Relaxed structures from a DFT study of the coincidence interface of NiAl(110) with Ta-terminated WC-type TaN(0001)

They can include metastable forms and reference structures, such as a clean host or a free molecule. Learned potentials proposed many of the starting structures, and made any amorphous part.

A slab (Al51N60Ni51Ta80), relaxed in r2SCAN with the first 40 atoms held:
242
Lattice="-8.5906 8.0993 0 -5.7271 -12.149 0 0 0 29.874" pbc="T T F"
N -5.011 -9.314 22.432
N -7.159 -7.289 22.432
N -4.295 -6.479 22.432
N -9.307 -5.265 22.432
N -6.443 -4.455 22.432
N -3.579 -3.645 22.432
N -11.454 -3.24 22.432
N -8.591 -2.43 22.432
N -5.727 -1.62 22.432
N -2.864 -0.81 22.432
N -10.738 -0.405 22.432
N 0 0 22.432
N -7.875 0.405 22.432
N -5.011 1.215 22.432
N -2.148 2.025 22.432
N -10.022 2.43 22.432
N -7.159 3.24 22.432
N -4.295 4.05 22.432
N -9.307 5.265 22.432
N -6.443 6.074 22.432
Ta -6.204 -10.529 23.874
Ta -8.352 -8.504 23.874
Ta -5.488 -7.694 23.874
Ta -10.5 -6.479 23.874
Ta -7.636 -5.67 23.874
Ta -4.773 -4.86 23.874
Ta -12.647 -4.455 23.874
Ta -1.909 -4.05 23.874
Ta -9.784 -3.645 23.874
Ta -6.92 -2.835 23.874
Ta -4.057 -2.025 23.874
Ta -11.931 -1.62 23.874
Ta -1.193 -1.215 23.874
Ta -9.068 -0.81 23.874
Ta -6.204 0 23.874
Ta -3.341 0.81 23.874
Ta -11.216 1.215 23.874
Ta -8.352 2.025 23.874
Ta -5.488 2.835 23.874
Ta -7.636 4.86 23.874
Al -5.059 -6.258 6.744
Al -5.028 -10.331 6.796
Al -7.951 -6.291 6.785
Al -10.788 -2.226 6.834
Al -7.954 -2.212 6.819
Al -5.093 -2.201 6.787
Al -2.194 -2.199 6.801
Al -2.166 1.81 6.815
Al -10.768 1.855 6.793
Ni -6.481 -8.3 6.919
Al -10.784 -6.302 6.871
Ni -6.552 -4.256 6.924
Ni -3.632 -4.227 6.923
Ni -12.17 -0.177 6.926
Al -7.935 1.843 6.874
Al -5.082 1.83 6.859
Al -7.893 5.866 6.853
Ni -9.36 -8.327 7.038
Ni -12.189 -4.26 7.028
Ni -9.377 -4.256 7.004
Ni -9.369 -0.184 7.024
Ni -6.537 -0.186 7.037
Ni -3.656 -0.189 6.992
Ni -0.704 -0.203 6.995
Ni -9.337 3.878 7.022
Ni -6.491 3.843 7.108
Al -5.011 -8.308 8.787
Al -5.112 -4.212 8.789
Ni -6.402 -10.339 8.949
Al -7.862 -8.317 8.872
Ni -6.465 -6.287 8.865
Ni -3.657 -6.235 8.887
Al -13.625 -4.282 8.938
Al -7.93 -4.242 8.884
Al -2.238 -4.225 8.865
Ni -6.531 -2.182 8.928
Ni -3.66 -2.198 8.891
Al -10.815 -0.203 8.913
Al -5.072 -0.162 8.917
Al -2.178 -0.192 8.853
Ni -3.581 1.831 8.946
Ni -9.374 5.875 8.945
Ni -9.301 -6.302 8.975
Al -10.78 -4.286 8.953
Ni -12.218 -2.263 8.982
Ni -9.382 -2.221 8.959
Al -7.96 -0.168 8.965
Ni -9.427 1.842 8.991
Ni -6.504 1.839 9.027
Al -7.958 3.839 8.985
Al -5.023 3.842 8.994
Ni -6.489 5.842 9.023
Ni -6.337 -8.305 10.766
Ni -6.481 -4.197 10.833
Ni -3.774 -4.195 10.772
Ni -12.28 -0.219 10.847
Al -7.805 -6.259 10.944
Al -5.068 -6.264 10.913
Ni -9.312 -4.257 10.931
Al -2.279 -2.221 10.942
Al -5.074 -2.099 10.919
Ni -0.801 -0.272 10.881
Ni -3.553 -0.113 10.872
Al -2.077 1.828 10.94
Ni -9.141 -8.294 10.983
Al -10.714 -6.351 10.974
Ni -12.236 -4.383 10.986
Al -10.81 -2.295 11.01
Al -7.922 -2.166 10.975
Ni -9.45 -0.216 10.978
Ni -6.474 -0.073 10.982
Al -10.921 1.804 10.966
Al -8.013 1.854 10.987
Al -4.962 1.905 10.976
Ni -9.515 3.825 10.954
Ni -6.507 3.821 11.038
Al -7.995 5.779 10.986
Al -5.028 -10.378 11.116
Al -2.64 -4.213 12.815
Al -7.266 -8.417 12.91
Al -13.879 -4.374 12.929
Al -7.929 -4.181 12.932
Al -5.257 -3.907 12.865
Al -10.958 -0.315 12.95
Al -2.206 -0.2 12.93
Al -4.849 -0.103 12.922
Ni -4.841 -8.774 13.047
Ni -6.339 -6.127 12.988
Al -10.725 -4.675 12.978
Ni -9.302 -2.189 13.048
Ni -6.509 -1.819 12.997
Al -8.008 0.104 12.971
Ni -6.277 1.864 12.989
Ni -3.415 2.048 12.998
Al -8.065 3.618 12.989
Al -4.908 4.007 12.966
Ni -9.475 5.604 13.038
Ni -8.915 -6.431 13.06
Ni -3.886 -6.339 13.064
Ni -12.059 -2.762 13.104
Ni -9.847 1.912 13.141
Ni -6.723 5.777 13.055
Ta -6.213 -10.495 15.101
Ta -4.063 -2.056 15.129
Ta -8.492 -8.499 15.25
Ta -5.509 -7.656 15.192
Ta -7.644 -5.707 15.249
Ta -6.946 -2.863 15.224
Ta -6.274 -0.018 15.25
Ta -3.38 0.783 15.244
Ta -10.53 -6.484 15.255
Ta -4.717 -4.898 15.251
Ta -12.602 -4.428 15.268
Ta -9.781 -3.612 15.258
Ta -11.95 -1.56 15.254
Ta -1.156 -1.188 15.254
Ta -9.113 -0.803 15.277
Ta -11.197 1.231 15.269
Ta -8.31 1.995 15.259
Ta -5.538 2.797 15.278
Ta -10.408 4.055 15.278
Ta -7.618 4.903 15.295
N -5.036 -9.303 16.657
N -7.18 -7.295 16.691
N -4.29 -6.489 16.707
N -12.165 -6.06 16.73
N -9.312 -5.263 16.699
N -6.44 -4.468 16.687
N -14.301 -4.019 16.674
N -3.555 -3.643 16.673
N -11.448 -3.219 16.71
N -8.592 -2.426 16.711
N -5.717 -1.645 16.662
N -2.865 -0.825 16.67
N -10.74 -0.394 16.738
N -7.875 0.393 16.73
N -5.024 1.197 16.709
N -2.164 2.024 16.659
N -9.995 2.421 16.721
N -7.162 3.244 16.736
N -4.33 4.057 16.725
N -9.287 5.285 16.721
Ta -6.213 -10.52 18.083
Ta -8.36 -8.506 18.115
Ta -5.5 -7.695 18.107
Ta -10.503 -6.471 18.135
Ta -7.639 -5.67 18.121
Ta -4.77 -4.86 18.116
Ta -12.649 -4.438 18.128
Ta -9.783 -3.639 18.13
Ta -6.913 -2.842 18.115
Ta -4.051 -2.031 18.089
Ta -11.938 -1.611 18.127
Ta -1.193 -1.204 18.12
Ta -9.068 -0.81 18.139
Ta -6.201 -0.012 18.123
Ta -3.342 0.804 18.113
Ta -11.217 1.219 18.138
Ta -8.35 2.026 18.141
Ta -5.494 2.832 18.138
Ta -10.495 4.056 18.128
Ta -7.635 4.869 18.147
N -5.731 -12.137 19.556
N -5.021 -9.313 19.552
N -7.163 -7.292 19.559
N -4.301 -6.479 19.562
N -12.171 -6.066 19.574
N -9.306 -5.262 19.568
N -6.441 -4.456 19.56
N -3.579 -3.642 19.557
N -11.455 -3.233 19.569
N -8.587 -2.432 19.569
N -5.72 -1.627 19.556
N -2.866 -0.812 19.554
N -10.741 -0.404 19.575
N -7.872 0.402 19.574
N -5.01 1.209 19.566
N -2.147 2.024 19.552
N -10.022 2.434 19.574
N -7.159 3.241 19.579
N -4.298 4.049 19.57
N -9.308 5.272 19.571
Ta -6.208 -10.525 21.002
Ta -8.354 -8.504 21.008
Ta -5.493 -7.693 21.006
Ta -10.501 -6.476 21.016
Ta -7.638 -5.668 21.01
Ta -4.775 -4.858 21.008
Ta -12.651 -4.449 21.013
Ta -1.912 -4.046 21.013
Ta -9.785 -3.642 21.014
Ta -6.92 -2.834 21.009
Ta -4.058 -2.024 21.003
Ta -11.936 -1.616 21.012
Ta -1.196 -1.21 21.009
Ta -9.069 -0.809 21.017
Ta -6.204 -0.001 21.011
Ta -3.342 0.81 21.006
Ta -11.219 1.218 21.016
Ta -8.354 2.026 21.018
Ta -5.489 2.835 21.016
Ta -7.638 4.864 21.019

A slab (Al51N60Ni51Ta80), relaxed in r2SCAN with the first 40 atoms held:
242
Lattice="-8.5906 8.0993 0 -5.7271 -12.149 0 0 0 29.874" pbc="T T F"
N -5.011 -9.314 22.432
N -7.159 -7.289 22.432
N -4.295 -6.479 22.432
N -9.307 -5.265 22.432
N -6.443 -4.455 22.432
N -3.579 -3.645 22.432
N -11.454 -3.24 22.432
N -8.591 -2.43 22.432
N -5.727 -1.62 22.432
N -2.864 -0.81 22.432
N -10.738 -0.405 22.432
N 0 0 22.432
N -7.875 0.405 22.432
N -5.011 1.215 22.432
N -2.148 2.025 22.432
N -10.022 2.43 22.432
N -7.159 3.24 22.432
N -4.295 4.05 22.432
N -9.307 5.265 22.432
N -6.443 6.074 22.432
Ta -6.204 -10.529 23.874
Ta -8.352 -8.504 23.874
Ta -5.488 -7.694 23.874
Ta -10.5 -6.479 23.874
Ta -7.636 -5.67 23.874
Ta -4.773 -4.86 23.874
Ta -12.647 -4.455 23.874
Ta -1.909 -4.05 23.874
Ta -9.784 -3.645 23.874
Ta -6.92 -2.835 23.874
Ta -4.057 -2.025 23.874
Ta -11.931 -1.62 23.874
Ta -1.193 -1.215 23.874
Ta -9.068 -0.81 23.874
Ta -6.204 0 23.874
Ta -3.341 0.81 23.874
Ta -11.216 1.215 23.874
Ta -8.352 2.025 23.874
Ta -5.488 2.835 23.874
Ta -7.636 4.86 23.874
Al -5.026 -9.501 6.8
Al -5.063 -5.466 6.786
Al -10.733 -1.397 6.79
Al -7.901 -1.397 6.826
Al -5.06 -1.388 6.807
Al -2.201 -1.377 6.781
Al -10.766 2.661 6.751
Al -7.875 2.678 6.785
Al -7.905 6.729 6.79
Al -7.931 -9.482 6.85
Ni -3.599 -7.477 6.941
Al -10.744 -5.451 6.853
Al -7.906 -5.469 6.874
Ni -3.664 -3.429 6.92
Ni -9.288 0.65 6.939
Al -5.051 2.676 6.863
Ni -9.326 4.698 6.912
Ni -6.483 -7.49 7.04
Ni -12.148 -3.417 6.974
Ni -9.307 -3.428 7.02
Ni -6.49 -3.43 7.008
Ni -6.469 0.639 7.012
Ni -3.647 0.644 7.024
Ni -0.781 0.644 6.978
Ni -6.459 4.709 7.021
Ni -9.346 -7.469 7.106
Al -13.631 -3.409 8.83
Al -2.218 -3.391 8.782
Al -10.715 0.614 8.815
Ni -6.444 -9.479 8.94
Al -4.986 -7.484 8.881
Ni -3.577 -5.469 8.874
Ni -12.227 -5.445 8.95
Al -10.748 -3.456 8.915
Al -5.037 -3.418 8.882
Ni -12.133 -1.412 8.919
Ni -6.478 -1.398 8.94
Ni -3.63 -1.359 8.918
Ni -0.773 -1.37 8.892
Al -7.916 0.623 8.901
Al -2.187 0.669 8.914
Ni -9.35 2.694 8.872
Al -7.94 4.703 8.866
Al -7.886 -7.464 8.988
Ni -9.356 -5.471 9.036
Ni -6.422 -5.47 8.974
Al -7.899 -3.46 8.953
Ni -9.327 -1.435 8.968
Al -5.062 0.657 8.954
Ni -6.533 2.669 8.985
Ni -3.627 2.673 9.018
Al -5.082 4.683 8.989
Ni -12.278 -3.482 10.801
Ni -3.587 -3.39 10.827
Ni -12.037 0.584 10.82
Ni -9.468 4.732 10.768
Ni -6.395 -11.41 10.878
Al -4.94 -9.467 10.93
Al -4.931 -5.43 10.943
Ni -6.423 -3.431 10.93
Al -2.182 -1.272 10.915
Ni -9.356 0.542 10.872
Ni -6.541 0.602 10.948
Al -10.755 2.654 10.891
Al -7.833 -9.409 10.971
Ni -9.383 -7.473 11.03
Ni -6.314 -7.452 10.957
Al -7.853 -5.503 10.981
Ni -9.347 -3.545 10.985
Al -10.773 -1.584 11.043
Al -7.896 -1.477 10.982
Al -5.018 -1.347 10.969
Ni -3.584 0.75 10.986
Al -8.021 2.625 10.962
Al -5.124 2.682 10.989
Ni -6.612 4.665 10.952
Al -7.983 6.726 10.966
Al -10.867 -5.456 11.057
Al -8.324 4.737 12.799
Al -4.635 -7.462 12.862
Al -13.505 -3.315 12.929
Al -5.03 -3.348 12.928
Al -2.359 -3.079 12.86
Al -10.604 0.298 12.893
Al -1.923 0.704 12.927
Ni -6.306 -9.292 12.987
Al -7.786 -7.306 12.966
Ni -3.447 -5.306 12.98
Al -7.899 -3.765 12.952
Ni -9.238 -1.8 13.013
Ni -6.418 -1.39 13.045
Ni -3.606 -0.991 13.008
Al -7.946 0.522 12.959
Al -5.118 0.921 12.97
Ni -3.396 2.672 12.991
Al -5.168 4.447 12.991
Ni -12.309 -5.717 13.092
Ni -9.577 -5.511 13.085
Ni -6.107 -5.509 13.071
Ni -11.105 -3.426 13.051
Ni -9.571 2.566 13.06
Ni -6.962 2.768 13.15
Ta -11.95 -1.594 15.098
Ta -1.194 -1.249 15.134
Ta -6.243 -10.557 15.247
Ta -12.618 -4.435 15.247
Ta -9.77 -3.61 15.186
Ta -4.072 -2.054 15.224
Ta -9.081 -0.752 15.247
Ta -3.399 0.795 15.246
Ta -10.442 4.002 15.249
Ta -8.399 -8.533 15.281
Ta -5.629 -7.695 15.264
Ta -10.479 -6.437 15.303
Ta -7.675 -5.663 15.251
Ta -4.781 -4.902 15.25
Ta -6.906 -2.814 15.256
Ta -6.232 0.006 15.28
Ta -11.263 1.257 15.252
Ta -8.328 2.038 15.278
Ta -5.438 2.809 15.26
Ta -7.544 4.86 15.278
N -11.444 -3.209 16.649
N -5.029 -9.322 16.668
N -10.024 -8.095 16.743
N -7.199 -7.276 16.726
N -4.327 -6.484 16.706
N -12.152 -6.055 16.722
N -9.306 -5.24 16.717
N -6.448 -4.452 16.701
N -3.575 -3.661 16.688
N -8.588 -2.406 16.688
N -5.723 -1.617 16.709
N -2.851 -0.835 16.662
N -10.759 -0.402 16.671
N -7.873 0.417 16.735
N -5.006 1.203 16.73
N -2.16 2.009 16.711
N -10.01 2.422 16.716
N -7.128 3.23 16.723
N -9.283 5.262 16.675
N -8.595 8.084 16.673
Ta -6.207 -10.535 18.116
Ta -8.358 -8.506 18.14
Ta -5.499 -7.697 18.122
Ta -10.499 -6.467 18.145
Ta -7.643 -5.657 18.133
Ta -4.777 -4.859 18.125
Ta -12.65 -4.445 18.117
Ta -9.787 -3.624 18.108
Ta -6.922 -2.828 18.125
Ta -4.049 -2.033 18.115
Ta -11.941 -1.612 18.083
Ta -1.187 -1.223 18.091
Ta -9.074 -0.802 18.122
Ta -6.202 -0.001 18.139
Ta -3.336 0.798 18.124
Ta -11.226 1.213 18.119
Ta -8.351 2.028 18.142
Ta -5.485 2.836 18.143
Ta -10.496 4.049 18.118
Ta -7.631 4.865 18.13
N -11.458 -3.228 19.55
N -5.012 -9.316 19.554
N -10.023 -8.097 19.579
N -7.162 -7.288 19.571
N -4.3 -6.482 19.564
N -12.171 -6.067 19.571
N -9.308 -5.252 19.569
N -6.445 -4.45 19.567
N -3.578 -3.646 19.561
N -8.594 -2.424 19.562
N -5.723 -1.622 19.567
N -2.856 -0.817 19.556
N -10.747 -0.406 19.555
N -0.003 -0.003 19.555
N -7.876 0.405 19.574
N -5.008 1.211 19.574
N -2.147 2.019 19.567
N -10.027 2.429 19.566
N -7.157 3.243 19.575
N -9.306 5.267 19.558
Ta -6.206 -10.529 21.007
Ta -8.353 -8.503 21.017
Ta -5.492 -7.694 21.01
Ta -10.502 -6.474 21.018
Ta -7.639 -5.665 21.015
Ta -4.775 -4.858 21.011
Ta -12.65 -4.449 21.008
Ta -1.911 -4.048 21.01
Ta -9.788 -3.638 21.008
Ta -6.923 -2.832 21.012
Ta -4.057 -2.025 21.009
Ta -11.935 -1.617 21.001
Ta -1.194 -1.214 21.004
Ta -9.072 -0.807 21.011
Ta -6.206 0.001 21.017
Ta -3.341 0.809 21.012
Ta -11.22 1.216 21.01
Ta -8.355 2.027 21.017
Ta -5.49 2.837 21.019
Ta -7.638 4.864 21.014

A slab (Al52N60Ni52Ta80), relaxed in r2SCAN with the first 40 atoms held:
244
Lattice="-8.5906 8.0993 0 -5.7271 -12.149 0 0 0 29.874" pbc="T T F"
N -5.011 -9.314 22.432
N -7.159 -7.289 22.432
N -4.295 -6.479 22.432
N -9.307 -5.265 22.432
N -6.443 -4.455 22.432
N -3.579 -3.645 22.432
N -11.454 -3.24 22.432
N -8.591 -2.43 22.432
N -5.727 -1.62 22.432
N -2.864 -0.81 22.432
N -10.738 -0.405 22.432
N 0 0 22.432
N -7.875 0.405 22.432
N -5.011 1.215 22.432
N -2.148 2.025 22.432
N -10.022 2.43 22.432
N -7.159 3.24 22.432
N -4.295 4.05 22.432
N -9.307 5.265 22.432
N -6.443 6.074 22.432
Ta -6.204 -10.529 23.874
Ta -8.352 -8.504 23.874
Ta -5.488 -7.694 23.874
Ta -10.5 -6.479 23.874
Ta -7.636 -5.67 23.874
Ta -4.773 -4.86 23.874
Ta -12.647 -4.455 23.874
Ta -1.909 -4.05 23.874
Ta -9.784 -3.645 23.874
Ta -6.92 -2.835 23.874
Ta -4.057 -2.025 23.874
Ta -11.931 -1.62 23.874
Ta -1.193 -1.215 23.874
Ta -9.068 -0.81 23.874
Ta -6.204 0 23.874
Ta -3.341 0.81 23.874
Ta -11.216 1.215 23.874
Ta -8.352 2.025 23.874
Ta -5.488 2.835 23.874
Ta -7.636 4.86 23.874
Al -7.632 -10.123 6.72
Al -4.767 -6.063 6.723
Al -13.333 -2.007 6.69
Al -10.443 -1.995 6.722
Al -1.887 -2.018 6.72
Al -10.449 2.042 6.721
Al -7.576 6.091 6.72
Al -10.449 -6.056 6.771
Al -7.634 -6.072 6.768
Al -7.598 -2.005 6.776
Al -4.771 -2.024 6.762
Al -7.574 2.044 6.768
Al -4.752 2.03 6.779
Ni -6.209 -8.095 6.906
Ni -11.866 -4.022 6.89
Ni -6.227 -4.049 6.948
Ni -3.323 -4.042 6.897
Ni -11.889 0.025 6.884
Ni -8.994 0.024 6.943
Ni -3.352 -0.002 6.932
Ni -0.456 0.003 6.867
Ni -9.005 4.069 6.901
Ni -9.07 -8.096 6.969
Ni -9.013 -4.029 6.96
Ni -6.171 0.011 6.991
Ni -6.13 4.072 6.959
Ni -6.187 -10.095 8.796
Al -7.612 -8.076 8.849
Al -4.734 -8.084 8.774
Ni -3.323 -6.043 8.81
Al -13.343 -4.03 8.755
Al -10.47 -4.047 8.839
Al -4.78 -4.023 8.802
Ni -11.89 -2.021 8.8
Al -10.466 0.016 8.799
Al -1.877 0.008 8.785
Al -7.564 4.047 8.825
Al -10.459 4.063 8.785
Ni -9.006 6.072 8.821
Ni -9.046 -6.064 8.947
Ni -6.182 -6.074 8.879
Ni -11.905 -6.043 8.884
Al -7.612 -4.036 8.907
Ni -9.042 -2.018 8.891
Ni -6.196 -1.996 8.943
Ni -3.309 -2.026 8.854
Al -7.613 0.01 8.903
Al -4.731 0.005 8.899
Ni -9.029 2.044 8.863
Ni -6.153 2.012 8.947
Ni -3.305 2.039 8.884
Al -4.744 4.057 8.918
Ni -3.36 -4.008 10.725
Ni -0.446 0.044 10.738
Ni -6.107 -8.028 10.807
Ni -11.992 -4.077 10.779
Al -13.339 -2.002 10.794
Al -1.813 -1.984 10.838
Ni -11.889 -0.015 10.764
Al -10.521 2.011 10.837
Ni -8.984 4.022 10.751
Al -7.558 -10.051 10.867
Ni -8.986 -8.064 10.929
Al -10.523 -6.123 10.937
Al -7.58 -6 10.94
Al -4.717 -6.02 10.854
Ni -9.098 -4.06 10.917
Ni -6.127 -3.975 10.925
Al -10.507 -2.076 10.873
Al -4.691 -1.947 10.912
Ni -9.131 -0.034 10.881
Ni -3.2 0.042 10.864
Al -7.652 1.963 10.923
Al -4.673 2.021 10.949
Al -7.625 6.032 10.893
Al -7.651 -2.017 10.951
Ni -6.179 0.008 10.961
Ni -6.212 3.967 10.957
Al -1.906 -4.022 12.549
Ni -6.093 -9.822 12.837
Al -4.554 -8.017 12.802
Al -13.547 -4.097 12.795
Ni -11.982 -2.279 12.817
Al -7.4 -7.81 12.906
Al -10.733 -4.272 12.868
Al -7.639 -4.07 12.928
Al -4.685 -3.668 12.926
Al -10.559 -0.183 12.901
Al -4.585 -0.14 12.93
Al -7.79 0.154 12.946
Al -1.796 0.21 12.887
Al -4.697 4.062 12.935
Ni -5.943 -5.863 12.96
Ni -3.433 -5.831 12.984
Ni -9.129 -2.168 13.022
Ni -6.33 -1.815 13.003
Ni -5.975 1.818 12.984
Ni -3.138 2.198 13.017
Al -7.653 3.656 12.958
Ni -9.116 -6.015 13.058
Ni -2.851 -1.889 13.076
Ni -9.56 1.982 13.112
Ni -8.936 5.79 13.054
Ni -6.404 5.887 13.056
Ta -6.228 -10.584 15.184
Ta -5.573 -7.698 15.245
Ta -7.628 -5.724 15.235
Ta -12.581 -4.442 15.244
Ta -9.72 -3.619 15.249
Ta -4.136 -2.05 15.224
Ta -11.932 -1.562 15.184
Ta -1.186 -1.237 15.232
Ta -3.372 0.794 15.241
Ta -11.2 1.228 15.234
Ta -8.275 2.031 15.242
Ta -10.494 4.05 15.185
Ta -8.442 -8.515 15.263
Ta -10.502 -6.46 15.252
Ta -4.789 -4.927 15.28
Ta -6.924 -2.836 15.254
Ta -9.066 -0.774 15.262
Ta -6.223 0.006 15.251
Ta -5.517 2.856 15.26
Ta -7.615 4.916 15.308
N -5.022 -9.328 16.675
N -10.037 -8.082 16.726
N -7.181 -7.304 16.713
N -4.298 -6.496 16.709
N -12.152 -6.058 16.723
N -9.291 -5.26 16.701
N -6.447 -4.47 16.705
N -3.594 -3.651 16.676
N -11.428 -3.219 16.686
N -8.583 -2.413 16.71
N -5.743 -1.623 16.709
N -2.877 -0.828 16.681
N -10.735 -0.396 16.7
N -7.862 0.41 16.722
N -5.013 1.217 16.703
N -2.162 2.011 16.685
N -10.001 2.425 16.676
N -7.154 3.26 16.734
N -9.303 5.272 16.695
N -8.583 8.092 16.686
Ta -6.205 -10.534 18.105
Ta -8.357 -8.51 18.128
Ta -5.492 -7.705 18.119
Ta -10.498 -6.468 18.136
Ta -7.638 -5.67 18.127
Ta -4.774 -4.866 18.127
Ta -12.645 -4.442 18.12
Ta -1.91 -4.05 18.101
Ta -9.781 -3.635 18.123
Ta -6.92 -2.836 18.13
Ta -4.059 -2.03 18.116
Ta -11.932 -1.616 18.106
Ta -1.198 -1.214 18.115
Ta -9.067 -0.802 18.13
Ta -6.204 0.003 18.13
Ta -3.343 0.804 18.119
Ta -11.215 1.216 18.118
Ta -8.352 2.034 18.129
Ta -5.49 2.841 18.135
Ta -7.638 4.869 18.142
N -5.012 -9.318 19.556
N -7.16 -7.293 19.566
N -4.297 -6.485 19.564
N -12.17 -6.065 19.572
N -9.306 -5.259 19.568
N -6.444 -4.457 19.568
N -3.577 -3.647 19.559
N -11.454 -3.233 19.561
N -8.59 -2.426 19.569
N -5.726 -1.621 19.566
N -2.865 -0.812 19.56
N -10.741 -0.403 19.563
N -0.001 0.001 19.558
N -7.875 0.408 19.57
N -5.01 1.215 19.568
N -2.147 2.021 19.561
N -10.025 2.435 19.559
N -7.159 3.243 19.575
N -4.296 4.051 19.572
N -9.313 5.265 19.562
Ta -6.206 -10.528 21.006
Ta -8.353 -8.504 21.013
Ta -5.491 -7.695 21.009
Ta -10.501 -6.475 21.016
Ta -7.638 -5.668 21.013
Ta -4.774 -4.859 21.011
Ta -12.65 -4.45 21.011
Ta -1.912 -4.048 21.007
Ta -9.786 -3.641 21.012
Ta -6.922 -2.833 21.013
Ta -4.058 -2.024 21.009
Ta -11.934 -1.617 21.007
Ta -1.196 -1.213 21.008
Ta -9.07 -0.807 21.013
Ta -6.206 0.002 21.014
Ta -3.342 0.81 21.01
Ta -11.218 1.217 21.009
Ta -8.355 2.028 21.014
Ta -5.49 2.837 21.016
Ta -7.639 4.864 21.016
